Relaxed crystal structures

Ca3MgFe2(CO3)6 (P-1), relaxed in r2SCAN+U:
{"group": "P-1", "cell": {"a": 4.811, "b": 4.83, "c": 16.095, "alpha": 90.37, "beta": 90.38, "gamma": 119.43}, "sites": [["Ca", "1a", 0, 0, 0], ["Ca", "2i", 0.3283, 0.6633, 0.3364], ["Mg", "1b", 0, 0, 0.5], ["Fe", "2i", 0.3361, 0.6682, 0.832], ["C", "2i", 0.0057, 0.0015, 0.7542], ["C", "2i", 0.3341, 0.6657, 0.09], ["C", "2i", 0.3366, 0.6687, 0.575], ["O", "2i", 0.0298, 0.7467, 0.7545], ["O", "2i", 0.0571, 0.6423, 0.0884], ["O", "2i", 0.0923, 0.3882, 0.5762], ["O", "2i", 0.2592, 0.275, 0.7527], ["O", "2i", 0.2705, 0.0201, 0.2477], ["O", "2i", 0.2988, 0.9143, 0.5762], ["O", "2i", 0.3603, 0.412, 0.09], ["O", "2i", 0.3804, 0.2955, 0.4242], ["O", "2i", 0.4136, 0.0601, 0.9115]]}

KFeCr2O8 (C2/m), relaxed in r2SCAN+U:
{"group": "C2/m", "cell": {"a": 8.64, "b": 5.496, "c": 7.682, "beta": 94.9}, "sites": [["K", "2a", 0, 0, 0], ["Fe", "2c", 0, 0, 0.5], ["Cr", "4i", 0.3743, 0, 0.7074], ["O", "4i", 0.2284, 0, 0.5568], ["O", "4i", 0.3152, 0, 0.8986], ["O", "8j", 0.0191, 0.2513, 0.3156]]}

PbFeO(BO3) (Pnma), relaxed in r2SCAN+U:
{"group": "Pnma", "cell": {"a": 7.125, "b": 6.01, "c": 8.301}, "sites": [["Pb", "4c", 0.0704, 0.25, 0.3584], ["Fe", "4a", 0, 0, 0], ["B", "4c", 0.2801, 0.25, 0.7677], ["O", "4c", 0.1802, 0.25, 0.9098], ["O", "4c", 0.3981, 0.25, 0.382], ["O", "8d", 0.168, 0.5513, 0.1969]]}
